Relaxed point defects in InGa3Sb4 (P-43m)

Each is one defect in a periodic cell, named by the atoms that it adds and removes. Nearby atoms may have rearranged, and its site needn't be the most stable one. Unless it was free, the lattice is the bulk crystal's, which may come from another functional.

Cr in place of one In atom (CrGa18In5Sb24, charge +3, atomic moments summing to 2.2 μB), relaxed in r2SCAN+rVV10:
48
Lattice="-6.2118 -6.2118 6.2118 -6.2118 6.2118 6.2118 -6.2118 0 -12.4236" pbc="T T T"
Sb -7.842 1.651 -7.823
Cr -12.425 -6.203 -6.207
Ga -9.33 -3.117 -6.241
In -6.227 -0.006 -6.212
Ga -9.34 3.125 -6.186
Sb -10.885 -4.671 -4.694
Sb -7.831 -1.621 -4.617
Sb -10.802 1.593 -4.607
Ga -12.445 -3.133 -3.145
Ga -6.219 -3.107 -3.112
Ga -9.308 -0.019 -3.105
Ga -3.095 0.004 -3.077
Ga -12.376 3.124 -3.143
Ga -6.213 3.103 -3.105
Sb -7.82 -4.613 -1.623
Sb -10.81 -1.643 -1.637
Sb -4.615 -1.59 -1.602
Sb -7.818 1.605 -1.597
Sb -14.023 1.656 -1.643
Sb -10.813 4.638 -1.615
Sb -17.105 -1.514 -1.522
Ga -9.318 -3.134 0
In -12.408 -0.016 -0.04
In -6.221 -0.014 0.034
Ga -9.317 3.121 0.001
Sb -1.538 -1.522 1.52
Sb -10.816 -4.612 1.619
Sb -14.013 -1.588 1.599
Sb -7.822 -1.64 1.626
Sb -10.816 1.607 1.597
Sb -4.608 1.66 1.636
Sb -7.822 4.642 1.608
Ga -6.19 -3.135 3.134
Ga -15.538 0.002 3.073
Ga -9.327 -0.021 3.099
Ga -3.093 -0.026 3.088
Ga -6.257 3.128 3.135
Sb -10.797 -1.627 4.609
Sb -4.603 -1.588 4.598
Sb -7.826 1.59 4.597
Sb -7.744 -4.673 4.691
Ga -9.297 -3.118 6.232
In -12.403 -0.011 6.199
In -6.205 0.014 6.204
Ga -9.292 3.115 6.175
Sb -7.815 -1.58 7.814
Sb -10.792 1.646 7.818
Ga -9.326 -0.027 9.326

Cr in place of one In atom (CrGa18In5Sb24, charge +1, atomic moments summing to 2.2 μB), relaxed in r2SCAN+rVV10:
48
Lattice="-6.2118 -6.2118 6.2118 -6.2118 6.2118 6.2118 -6.2118 0 -12.4236" pbc="T T T"
Ga -9.306 0.027 -9.322
Sb -7.826 1.629 -7.802
Ga -9.322 -3.108 -6.242
In -6.222 -0.003 -6.206
Ga -9.338 3.137 -6.192
Sb -10.88 -4.674 -4.684
Sb -14.034 -1.591 -4.597
Sb -7.826 -1.625 -4.611
Sb -10.804 1.597 -4.608
Ga -12.443 -3.121 -3.125
Ga -9.301 -0.012 -3.1
Ga -3.102 -0.017 -3.093
Ga -12.387 3.135 -3.14
Ga -6.211 3.09 -3.103
Sb -7.824 -4.616 -1.626
Sb -10.807 -1.633 -1.626
Sb -4.626 -1.598 -1.604
Sb -14.019 1.636 -1.636
Sb -7.806 1.591 -1.592
Sb -10.814 4.621 -1.603
Sb -17.1 -1.509 -1.527
Ga -9.315 -3.128 -0.004
In -12.422 -0.004 -0.047
In -6.208 -0.003 0.039
Ga -9.317 3.099 -0.005
Sb -1.544 -1.519 1.529
Sb -10.81 -4.615 1.614
Sb -14.003 -1.598 1.597
Sb -7.821 -1.632 1.62
Sb -10.822 1.59 1.587
Sb -4.614 1.638 1.633
Sb -7.82 4.623 1.594
Ga -6.19 -3.123 3.116
Ga -15.531 -0.02 3.083
Ga -9.33 -0.013 3.095
Ga -12.421 3.09 3.096
Ga -6.248 3.14 3.132
Sb -10.804 -1.628 4.603
Sb -4.599 -1.596 4.592
Sb -7.825 1.598 4.602
Sb -7.752 -4.675 4.68
Cr -6.216 -6.194 6.217
Ga -9.307 -3.11 6.235
In -12.41 -0.006 6.194
In -6.209 0.01 6.208
Ga -9.296 3.133 6.185
Sb -10.809 1.624 7.797
Ga -9.327 0.029 9.316

Cr in place of one In atom (CrGa18In5Sb24, charge -1, atomic moments summing to 3.3 μB), relaxed in r2SCAN+rVV10:
48
Lattice="-6.2118 -6.2118 6.2118 -6.2118 6.2118 6.2118 -6.2118 0 -12.4236" pbc="T T T"
Sb -7.786 -1.441 -10.841
Sb -7.855 1.622 -7.816
Ga -9.35 3.186 -6.254
Ga -9.357 -3.185 -6.194
In -6.246 -0.004 -6.238
Sb -10.848 -4.764 -4.638
Sb -7.843 -1.624 -4.63
Sb -10.827 1.651 -4.635
Ga -12.395 -3.185 -3.153
Ga -15.48 -0.025 -3.152
Ga -6.216 -3.096 -3.106
Ga -9.333 0.014 -3.14
Ga -3.137 0.021 -3.142
Ga -12.448 3.173 -3.144
Sb -7.784 -4.599 -1.573
Sb -10.823 -1.619 -1.641
Sb -4.61 -1.589 -1.613
Sb -14.013 1.615 -1.639
Sb -7.813 1.592 -1.61
Sb -10.809 4.614 -1.604
Ga -9.317 -3.086 -0.003
In -12.42 -0.003 -0.027
In -6.21 -0.002 0.023
Ga -9.316 3.101 -0.003
Sb -10.849 -4.6 1.568
Sb -14.022 -1.589 1.608
Sb -7.808 -1.618 1.636
Sb -10.82 1.594 1.605
Sb -4.616 1.62 1.63
Sb -7.824 4.619 1.597
Ga -6.237 -3.187 3.145
Ga -12.42 -3.097 3.101
Ga -15.496 0.019 3.138
Ga -9.3 0.017 3.132
Ga -3.155 -0.023 3.147
Ga -6.187 3.174 3.133
Sb -7.786 -4.762 4.636
Sb -10.791 -1.621 4.62
Sb -4.637 -1.647 4.634
Sb -7.803 1.651 4.628
Ga -9.275 -3.179 6.181
In -12.386 -0.003 6.229
In -6.21 0.008 6.208
Ga -9.28 3.187 6.247
Cr -6.211 6.206 6.209
Sb -7.782 -1.646 7.783
Sb -10.776 1.621 7.811
Sb -10.849 -1.443 10.838

Cr in place of one In atom (CrGa18In5Sb24, charge -3, atomic moments summing to 3.4 μB), relaxed in r2SCAN+rVV10:
48
Lattice="-6.2118 -6.2118 6.2118 -6.2118 6.2118 6.2118 -6.2118 0 -12.4236" pbc="T T T"
Sb -7.81 1.57 -7.85
Sb -10.812 -1.614 -7.808
Ga -9.352 3.116 -6.307
Ga -9.338 -3.132 -6.165
In -6.182 0.017 -6.232
Sb -10.881 -4.684 -4.676
Sb -13.924 4.698 -4.696
Sb -7.807 -1.569 -4.614
Sb -10.824 1.625 -4.622
Ga -12.39 -3.141 -3.148
Ga -6.21 -3.072 -3.099
Ga -9.332 0.029 -3.112
Ga -3.074 0.04 -3.093
Ga -12.497 3.105 -3.128
Sb -7.816 -4.566 -1.593
Sb -10.832 -1.589 -1.612
Sb -4.554 -1.63 -1.606
Sb -14.053 1.568 -1.592
Sb -7.803 1.615 -1.599
Sb -10.825 4.59 -1.634
Ga -9.312 -3.057 0
In -12.448 -0.02 0.026
In -6.178 -0.016 -0.025
Ga -9.319 3.121 -0.008
Sb -10.811 -4.571 1.595
Sb -14.078 -1.63 1.603
Sb -7.799 -1.58 1.612
Sb -10.837 1.633 1.594
Sb -4.572 1.575 1.588
Sb -7.807 4.584 1.621
Ga -12.431 -3.086 3.092
Ga -6.237 -3.135 3.136
Ga -3.067 -0.078 3.067
Ga -15.55 0.047 3.088
Ga -9.316 0.035 3.1
Ga -6.14 3.103 3.124
Sb -10.827 -1.578 4.602
Sb -7.807 1.612 4.61
Sb -7.746 -4.675 4.666
Sb -4.722 4.708 4.694
Cr -6.218 -6.161 6.215
Ga -9.293 -3.126 6.156
In -12.445 0.012 6.223
In -6.21 -0.017 6.212
Ga -9.274 3.104 6.287
Sb -7.821 -1.612 7.809
Sb -10.82 1.573 7.839
Ga -9.357 -0.075 9.352

Cr in place of one In atom (CrGa18In5Sb24, charge -2, atomic moments summing to 3.7 μB), relaxed in r2SCAN+rVV10:
48
Lattice="-6.2118 -6.2118 6.2118 -6.2118 6.2118 6.2118 -6.2118 0 -12.4236" pbc="T T T"
Sb -7.814 1.593 -7.851
Sb -10.815 -1.617 -7.815
Ga -9.345 3.113 -6.281
Cr -12.42 -6.186 -6.213
Ga -9.344 -3.127 -6.168
In -6.204 0.01 -6.237
Sb -10.885 -4.676 -4.68
Sb -13.934 4.675 -4.699
Sb -7.808 -1.581 -4.611
Sb -10.825 1.619 -4.619
Ga -12.383 -3.133 -3.146
Ga -6.208 -3.082 -3.096
Ga -9.325 0.018 -3.112
Ga -3.076 0.047 -3.087
Ga -12.487 3.109 -3.129
Sb -7.811 -4.596 -1.594
Sb -10.829 -1.585 -1.608
Sb -4.572 -1.608 -1.6
Sb -14.058 1.593 -1.6
Sb -7.807 1.611 -1.602
Sb -10.824 4.601 -1.63
Ga -9.316 -3.074 -0.002
In -12.447 0.003 0.004
In -6.184 0.004 -0.011
Ga -9.318 3.125 -0.003
Sb -10.82 -4.595 1.591
Sb -14.06 -1.606 1.594
Sb -7.802 -1.582 1.601
Sb -10.828 1.613 1.598
Sb -4.572 1.594 1.595
Sb -7.81 4.602 1.622
Ga -12.43 -3.084 3.089
Ga -6.25 -3.133 3.139
Ga -3.07 -0.071 3.068
Ga -15.557 0.048 3.082
Ga -9.312 0.016 3.105
Ga -6.151 3.108 3.121
Sb -10.824 -1.587 4.604
Sb -7.808 1.615 4.61
Sb -7.743 -4.681 4.674
Sb -4.702 4.676 4.691
Ga -9.285 -3.13 6.16
In -12.425 0.006 6.231
In -6.21 -0.014 6.208
Ga -9.289 3.11 6.273
Sb -7.815 -1.617 7.808
Sb -10.817 1.593 7.845
Ga -9.35 -0.07 9.35

Cr in place of one In atom (CrGa18In5Sb24, atomic moments summing to 2.7 μB), relaxed in r2SCAN+rVV10:
48
Lattice="-6.2118 -6.2118 6.2118 -6.2118 6.2118 6.2118 -6.2118 0 -12.4236" pbc="T T T"
Sb -7.819 1.611 -7.817
Ga -9.328 -3.135 -6.233
In -6.211 -0.001 -6.212
Ga -9.312 3.144 -6.232
Sb -10.884 -4.714 -4.732
Sb -13.998 -1.611 -4.633
Sb -7.837 -1.615 -4.629
Sb -10.813 1.636 -4.628
Ga -12.416 -3.168 -3.166
Ga -15.476 0.005 -3.157
Ga -12.422 3.182 -3.166
Ga -6.221 -3.105 -3.119
Ga -9.323 0.005 -3.117
Ga -3.096 -0.004 -3.069
Sb -14.006 1.64 -1.657
Sb -7.828 -4.613 -1.627
Sb -10.82 -1.637 -1.643
Sb -4.633 -1.603 -1.6
Sb -16.999 -1.466 -1.574
Sb -7.806 1.591 -1.595
Sb -10.808 4.622 -1.613
In -12.423 0.001 -0.053
Ga -9.317 -3.11 -0.004
In -6.208 0 0.045
Ga -9.316 3.105 -0.003
Sb -10.804 -4.615 1.619
Sb -13.998 -1.602 1.594
Sb -7.811 -1.637 1.637
Sb -1.634 -1.461 1.571
Sb -10.825 1.592 1.59
Sb -4.628 1.64 1.65
Sb -7.823 4.626 1.608
Ga -12.413 -3.107 3.111
Ga -15.537 -0.007 3.064
Ga -9.311 0.006 3.11
Ga -6.219 -3.171 3.158
Ga -3.157 0.007 3.152
Ga -6.213 3.181 3.156
Sb -10.797 -1.613 4.619
Sb -4.632 -1.615 4.625
Sb -7.819 1.636 4.621
Sb -7.755 -4.711 4.735
Ga -9.308 -3.129 6.227
In -12.42 0.001 6.202
In -6.209 0.022 6.207
Ga -9.317 3.146 6.226
Cr -6.21 6.109 6.207
Sb -10.811 1.609 7.812

Cr in place of one In atom (CrGa18In5Sb24, charge +1, atomic moments summing to 2.3 μB), relaxed in HSE06:
48
Lattice="-6.2118 -6.2118 6.2118 -6.2118 6.2118 6.2118 -6.2118 0 -12.4236" pbc="T T T"
Ga -9.309 0.029 -9.32
Sb -7.825 1.625 -7.803
Ga -9.318 -3.105 -6.244
In -6.219 -0.003 -6.207
Ga -9.332 3.133 -6.189
Sb -10.866 -4.661 -4.669
Sb -14.033 -1.59 -4.6
Sb -7.827 -1.62 -4.614
Sb -10.807 1.599 -4.61
Ga -12.446 -3.117 -3.122
Ga -9.307 -0.009 -3.104
Ga -3.107 -0.017 -3.099
Ga -12.383 3.132 -3.131
Ga -6.209 3.093 -3.102
Sb -7.82 -4.613 -1.619
Sb -10.81 -1.629 -1.624
Sb -4.626 -1.599 -1.608
Sb -14.02 1.631 -1.634
Sb -7.808 1.592 -1.597
Sb -10.811 4.621 -1.601
Sb -17.084 -1.53 -1.546
Ga -9.316 -3.124 -0.004
In -12.42 -0.002 -0.039
In -6.21 -0.001 0.032
Cr -0.006 0.007 0.007
Ga -9.316 3.099 -0.005
Sb -10.813 -4.612 1.611
Sb -14.004 -1.599 1.6
Sb -7.819 -1.629 1.616
Sb -1.563 -1.544 1.551
Sb -10.819 1.593 1.591
Sb -4.613 1.634 1.63
Sb -7.822 4.623 1.593
Ga -6.187 -3.118 3.113
Ga -15.525 -0.018 3.091
Ga -9.325 -0.011 3.097
Ga -12.425 3.093 3.093
Ga -6.251 3.136 3.124
Sb -10.803 -1.623 4.605
Sb -4.598 -1.596 4.594
Sb -7.823 1.599 4.602
Sb -7.765 -4.663 4.663
Ga -9.309 -3.107 6.236
In -12.411 -0.006 6.196
In -6.209 0.008 6.208
Ga -9.303 3.128 6.181
Sb -10.811 1.621 7.799
Ga -9.325 0.03 9.314

Cr in place of one In atom (CrGa18In5Sb24, atomic moments summing to 2.8 μB), relaxed in HSE06:
48
Lattice="-6.2118 -6.2118 6.2118 -6.2118 6.2118 6.2118 -6.2118 0 -12.4236" pbc="T T T"
Sb -7.817 1.609 -7.819
Ga -9.324 -3.129 -6.236
In -6.21 -0.003 -6.214
Ga -9.306 3.14 -6.23
Sb -10.868 -4.702 -4.721
Sb -14.002 -1.612 -4.63
Sb -7.832 -1.616 -4.625
Sb -10.814 1.639 -4.625
Ga -12.417 -3.165 -3.163
Ga -15.477 0.007 -3.156
Ga -12.427 3.18 -3.162
Ga -6.22 -3.108 -3.117
Ga -9.323 0.007 -3.121
Ga -3.1 -0.004 -3.076
Sb -14.008 1.636 -1.654
Sb -7.826 -4.612 -1.623
Sb -10.819 -1.634 -1.642
Sb -4.63 -1.603 -1.603
Sb -16.983 -1.481 -1.583
Sb -7.81 1.593 -1.597
Sb -10.809 4.619 -1.615
Ga -9.318 -3.11 -0.003
In -12.42 0.002 -0.047
In -6.211 -0.001 0.039
Ga -9.315 3.106 -0.003
Sb -10.808 -4.613 1.615
Sb -14.001 -1.6 1.594
Sb -7.812 -1.635 1.637
Sb -1.647 -1.474 1.578
Sb -10.82 1.593 1.592
Sb -4.627 1.637 1.645
Sb -7.822 4.622 1.609
Ga -12.415 -3.107 3.109
Ga -15.533 -0.007 3.071
Ga -9.31 0.007 3.115
Ga -3.156 0.01 3.149
Ga -6.218 -3.167 3.157
Ga -6.207 3.179 3.153
Sb -10.803 -1.614 4.618
Sb -4.63 -1.613 4.622
Sb -7.817 1.64 4.619
Sb -7.771 -4.701 4.723
Ga -9.312 -3.125 6.228
In -12.422 -0.001 6.206
In -6.209 0.022 6.208
Ga -9.322 3.143 6.225
Cr -6.208 6.107 6.206
Sb -10.815 1.609 7.814

Cr in place of one In atom (CrGa18In5Sb24, charge -1, atomic moments summing to 3.3 μB), relaxed in HSE06:
48
Lattice="-6.2118 -6.2118 6.2118 -6.2118 6.2118 6.2118 -6.2118 0 -12.4236" pbc="T T T"
Sb -7.799 -1.457 -10.831
Sb -7.85 1.622 -7.821
Ga -9.349 3.179 -6.253
Ga -9.353 -3.179 -6.187
In -6.245 -0.004 -6.238
Sb -10.833 -4.751 -4.622
Sb -7.835 -1.622 -4.625
Sb -10.827 1.649 -4.627
Ga -15.479 -0.021 -3.151
Ga -12.39 -3.177 -3.148
Ga -6.214 -3.099 -3.104
Ga -9.329 0.015 -3.135
Ga -3.139 0.017 -3.148
Ga -12.454 3.17 -3.141
Sb -7.785 -4.601 -1.573
Sb -10.821 -1.613 -1.633
Sb -4.607 -1.592 -1.614
Sb -14.014 1.616 -1.633
Sb -7.814 1.597 -1.608
Sb -10.812 4.612 -1.605
Ga -9.317 -3.088 -0.002
In -12.421 -0.001 -0.021
In -6.209 -0.002 0.016
Ga -9.317 3.105 -0.003
Sb -10.849 -4.602 1.567
Sb -14.026 -1.592 1.608
Sb -7.81 -1.613 1.628
Sb -10.817 1.598 1.604
Sb -4.617 1.618 1.625
Sb -7.82 4.613 1.598
Ga -6.242 -3.179 3.14
Ga -12.422 -3.099 3.098
Ga -15.495 0.016 3.142
Ga -9.304 0.015 3.129
Ga -3.156 -0.02 3.145
Ga -6.181 3.17 3.133
Sb -7.801 -4.75 4.618
Sb -10.798 -1.62 4.617
Sb -4.635 -1.648 4.632
Sb -7.805 1.649 4.621
Ga -9.28 -3.175 6.177
In -12.387 -0.003 6.231
In -6.21 0.006 6.208
Ga -9.282 3.181 6.247
Cr -6.21 6.207 6.209
Sb -7.785 -1.646 7.785
Sb -10.781 1.622 7.813
Sb -10.833 -1.46 10.826

Cr in place of one In atom (CrGa18In5Sb24, charge -2, atomic moments summing to 3.8 μB), relaxed in HSE06:
48
Lattice="-6.2118 -6.2118 6.2118 -6.2118 6.2118 6.2118 -6.2118 0 -12.4236" pbc="T T T"
Sb -7.814 1.593 -7.853
Sb -10.818 -1.62 -7.816
Ga -9.344 3.113 -6.282
Ga -9.347 -3.127 -6.164
In -6.204 0.009 -6.242
Sb -10.882 -4.67 -4.673
Sb -13.947 4.661 -4.683
Sb -7.803 -1.584 -4.612
Sb -10.824 1.622 -4.617
Ga -12.379 -3.132 -3.143
Ga -6.207 -3.084 -3.093
Ga -9.323 0.017 -3.115
Ga -3.074 0.055 -3.085
Ga -12.487 3.109 -3.127
Sb -7.811 -4.599 -1.593
Sb -10.828 -1.582 -1.604
Sb -4.569 -1.607 -1.606
Sb -14.059 1.595 -1.598
Sb -7.809 1.615 -1.607
Sb -10.819 4.602 -1.633
Ga -9.316 -3.077 -0.002
In -12.448 0.004 0.007
In -6.184 0.005 -0.015
Ga -9.318 3.127 -0.003
Sb -10.821 -4.599 1.589
Sb -14.063 -1.607 1.598
Sb -7.803 -1.581 1.598
Sb -10.825 1.615 1.602
Sb -4.574 1.595 1.591
Sb -7.814 4.602 1.627
Ga -12.429 -3.084 3.087
Ga -6.253 -3.133 3.134
Ga -3.074 -0.07 3.069
Ga -9.312 0.016 3.11
Ga -15.559 0.055 3.079
Ga -6.148 3.109 3.119
Sb -10.828 -1.588 4.607
Sb -7.808 1.621 4.609
Sb -7.746 -4.671 4.667
Sb -4.687 4.663 4.677
Cr -6.209 -6.202 6.211
Ga -9.283 -3.13 6.157
In -12.427 0.007 6.235
In -6.21 -0.015 6.208
Ga -9.29 3.112 6.274
Sb -7.813 -1.619 7.81
Sb -10.818 1.592 7.844
Ga -9.348 -0.068 9.349

Cr in place of one In atom (CrGa18In5Sb24, charge +3, atomic moments summing to 2.3 μB), relaxed in HSE06:
48
Lattice="-6.2118 -6.2118 6.2118 -6.2118 6.2118 6.2118 -6.2118 0 -12.4236" pbc="T T T"
Cr -6.215 0.003 -12.418
Sb -7.84 1.65 -7.822
Ga -9.326 -3.112 -6.244
In -6.225 -0.008 -6.209
Ga -9.333 3.121 -6.177
Sb -10.873 -4.662 -4.681
Sb -7.831 -1.618 -4.615
Sb -10.804 1.59 -4.61
Ga -12.449 -3.128 -3.14
Ga -6.221 -3.108 -3.114
Ga -15.532 -0.022 -3.099
Ga -9.311 -0.016 -3.106
Ga -3.102 0 -3.086
Ga -12.367 3.119 -3.139
Ga -6.212 3.103 -3.102
Sb -7.819 -4.609 -1.62
Sb -10.809 -1.639 -1.637
Sb -4.62 -1.59 -1.604
Sb -7.818 1.604 -1.598
Sb -14.02 1.658 -1.64
Sb -10.812 4.638 -1.611
Sb -17.089 -1.529 -1.534
Ga -9.318 -3.129 0
In -12.406 -0.018 -0.037
In -6.223 -0.015 0.032
Ga -9.317 3.116 0.002
Sb -1.554 -1.538 1.535
Sb -10.818 -4.608 1.615
Sb -14.009 -1.587 1.601
Sb -7.821 -1.636 1.625
Sb -10.816 1.605 1.598
Sb -4.61 1.661 1.634
Sb -7.822 4.641 1.602
Ga -6.185 -3.131 3.128
Ga -15.532 -0.001 3.08
Ga -9.323 -0.017 3.101
Ga -3.099 -0.022 3.093
Ga -6.264 3.125 3.129
Sb -10.796 -1.624 4.606
Sb -4.605 -1.588 4.6
Sb -7.824 1.589 4.6
Sb -7.756 -4.665 4.676
Ga -9.3 -3.114 6.234
In -12.405 -0.013 6.196
In -6.206 0.014 6.205
Ga -9.3 3.111 6.168
Sb -7.814 -1.58 7.813
Sb -10.793 1.644 7.817
